Relaxed crystal structures

SbNOF6 (R3), relaxed in r2SCAN:
{"group": "R3", "cell": {"a": 7.162, "c": 8.506}, "sites": [["Sb", "3a", 0, 0, 0], ["N", "3a", 0, 0, 0.4618], ["O", "3a", 0, 0, 0.5868], ["F", "9b", 0.1751, 0.2424, 0.128], ["F", "9b", -0.1747, -0.2391, -0.1306]]}

KBeSbF6 (P21), relaxed in r2SCAN:
{"group": "P2_1", "cell": {"a": 7.982, "b": 6.147, "c": 6.68, "beta": 106.08}, "sites": [["K", "2a", 0.6627, 0.663, 0.8907], ["Be", "2a", 0.112, 0.7243, 0.224], ["Sb", "2a", 0.8375, 0.2119, 0.2887], ["F", "2a", 0.6273, 0.3922, 0.2069], ["F", "2a", 0.6848, 0.9626, 0.2022], ["F", "2a", -0.0498, 0.584, 0.1799], ["F", "2a", 0.0763, -0.0351, 0.257], ["F", "2a", 0.2039, 0.7104, 0.0417], ["F", "2a", 0.2496, 0.643, 0.427]]}

KBeSbF6 (P21), relaxed in r2SCAN:
{"group": "P2_1", "cell": {"a": 7.371, "b": 6.259, "c": 6.184, "beta": 89.83}, "sites": [["K", "2a", 0.6707, 0.663, 0.8671], ["Be", "2a", 0.1301, 0.6856, 0.2073], ["Sb", "2a", 0.8228, 0.1651, 0.2975], ["F", "2a", 0.5994, 0.3145, 0.3668], ["F", "2a", 0.6806, 0.9166, 0.2192], ["F", "2a", -0.0188, 0.5742, 0.0844], ["F", "2a", 0.0806, -0.115, 0.3389], ["F", "2a", 0.284, 0.743, 0.039], ["F", "2a", 0.2117, 0.5279, 0.3851]]}

RbBeSbF6 (P21), relaxed in r2SCAN:
{"group": "P2_1", "cell": {"a": 7.698, "b": 6.404, "c": 6.192, "beta": 90.7}, "sites": [["Rb", "2a", 0.6698, 0.663, 0.8428], ["Be", "2a", 0.1193, 0.6802, 0.2153], ["Sb", "2a", 0.8323, 0.166, 0.2875], ["F", "2a", 0.6287, 0.3322, 0.3554], ["F", "2a", 0.6814, 0.9326, 0.2153], ["F", "2a", -0.0185, 0.5596, 0.0933], ["F", "2a", 0.0628, -0.1273, 0.3428], ["F", "2a", 0.2642, 0.7406, 0.0475], ["F", "2a", 0.2087, 0.5362, 0.3952]]}

NaBeSbF6 (P21), relaxed in r2SCAN:
{"group": "P2_1", "cell": {"a": 7.583, "b": 5.685, "c": 6.18, "beta": 98.8}, "sites": [["Na", "2a", 0.7385, 0.663, 0.8347], ["Be", "2a", 0.145, 0.6772, 0.2273], ["Sb", "2a", 0.7937, 0.1475, 0.2616], ["F", "2a", 0.55, 0.2327, 0.2858], ["F", "2a", 0.7116, 0.8407, 0.1598], ["F", "2a", 0.0017, 0.5577, 0.0679], ["F", "2a", 0.1022, -0.1015, 0.3499], ["F", "2a", 0.2961, 0.7435, 0.0858], ["F", "2a", 0.218, 0.4919, 0.4123]]}

KSrSbF6 (P3), relaxed in r2SCAN:
{"group": "P3", "cell": {"a": 6.378, "c": 3.87}, "sites": [["K", "1b", "1/3", "2/3", 0.75], ["Sr", "1c", "2/3", "1/3", 0.1428], ["Sb", "1a", 0, 0, 0.5239], ["F", "3d", 0.2228, 0.2749, 0.1923], ["F", "3d", 0.4027, 0.0882, 0.6398]]}

CsBeSbF6 (P21), relaxed in r2SCAN:
{"group": "P2_1", "cell": {"a": 8.149, "b": 6.576, "c": 6.22, "beta": 92.85}, "sites": [["Cs", "2a", 0.6702, 0.663, 0.8052], ["Be", "2a", 0.1062, 0.6754, 0.2271], ["Sb", "2a", 0.8433, 0.1669, 0.2716], ["F", "2a", 0.66, 0.3458, 0.3307], ["F", "2a", 0.6878, 0.9499, 0.201], ["F", "2a", -0.017, 0.5431, 0.104], ["F", "2a", 0.0413, -0.1402, 0.3453], ["F", "2a", 0.2402, 0.7387, 0.0635], ["F", "2a", 0.203, 0.55, 0.4125]]}

LiBeSbF6 (P21), relaxed in r2SCAN:
{"group": "P2_1", "cell": {"a": 7.111, "b": 5.105, "c": 6.6, "beta": 101.68}, "sites": [["Li", "2a", 0.8149, 0.66, 0.9218], ["Be", "2a", 0.1855, 0.6772, 0.232], ["Sb", "2a", 0.7375, 0.1719, 0.2664], ["F", "2a", 0.4613, 0.1951, 0.2137], ["F", "2a", 0.7252, 0.8056, 0.189], ["F", "2a", 0.037, 0.4795, 0.12], ["F", "2a", 0.111, -0.0593, 0.2894], ["F", "2a", 0.3162, 0.7314, 0.0682], ["F", "2a", 0.2982, 0.5431, 0.4367]]}
